Relaxed structures: Pm-3m FeCo(110) on R3m BaTiO3(11-20)

2 cells of FeCo(110) on 1 of BaTiO3(11-20), with [1-10] along [1-10-1]; the film is strained by +0.2% and +0.0% in the plane and −0.1% along its normal. The learned potential PET-MAD placed the film on the substrate, for up to three pairs of terminations. DFT then relaxed up to 6 Å on each side of the interface, with the rest of the substrate held and the rest of the film rigid, and the same atoms of each slab alone.

The slab of R3m BaTiO3(11-20) alone (7 Ba, 21 O and 7 Ti atoms), relaxed in r2SCAN+rVV10:
35
Lattice="4.0016 0 0 0.0153 5.6645 0 0 0 33.6" pbc="T T F"
O 1.975 4.232 7.149
Ba 3.998 5.642 8.181
O 3.96 2.667 8.324
Ti 2.004 3.031 8.404
O 1.957 1.244 9.665
O 1.97 4.158 9.816
Ti 2.058 0.079 11.123
O 3.941 5.612 11.126
Ba 4.006 2.823 11.179
O 1.961 1.338 12.544
O 1.969 4.17 12.579
O 3.941 2.771 13.975
Ti 2.047 2.886 13.975
Ba 4.014 5.661 13.975
O 1.961 1.338 15.406
O 1.969 4.17 15.371
Ti 2.039 0.054 16.802
Ba 4.007 2.829 16.802
O 3.949 5.604 16.802
O 1.961 1.338 18.198
O 1.969 4.17 18.233
O 3.941 2.771 19.628
Ti 2.047 2.886 19.628
Ba 4.014 5.661 19.628
O 1.968 4.161 21.005
O 1.962 1.343 21.093
Ba 4.002 2.804 22.434
Ti 2.053 0.066 22.48
O 3.944 5.595 22.48
O 1.972 4.135 23.784
O 1.96 1.225 23.947
Ti 1.997 3.019 25.207
O 3.965 2.657 25.277
Ba 3.995 5.626 25.403
O 1.977 4.235 26.446

The strained slab of Pm-3m FeCo(110) alone (12 Co and 12 Fe atoms), relaxed in r2SCAN+rVV10:
24
Lattice="4.0016 0 0 0.0153 5.6645 0 0 0 23.04" pbc="T T F"
Fe 2.536 2.777 6.53
Fe 2.543 5.61 6.53
Co 0.531 1.361 6.618
Co 0.539 4.194 6.618
Co 2.532 1.361 8.537
Fe 0.535 2.777 8.514
Co 2.54 4.194 8.537
Fe 0.543 5.61 8.514
Co 0.53 1.361 10.533
Fe 2.535 2.777 10.529
Co 0.538 4.194 10.533
Fe 2.542 5.61 10.529
Co 2.531 1.361 12.519
Fe 0.534 2.777 12.519
Co 2.539 4.194 12.519
Fe 0.542 5.61 12.519
Co 0.53 1.361 14.516
Fe 2.535 2.777 14.516
Co 0.538 4.194 14.516
Fe 2.542 5.61 14.516
Co 2.531 1.361 16.513
Fe 0.534 2.777 16.513
Co 2.539 4.194 16.513
Fe 0.542 5.61 16.513
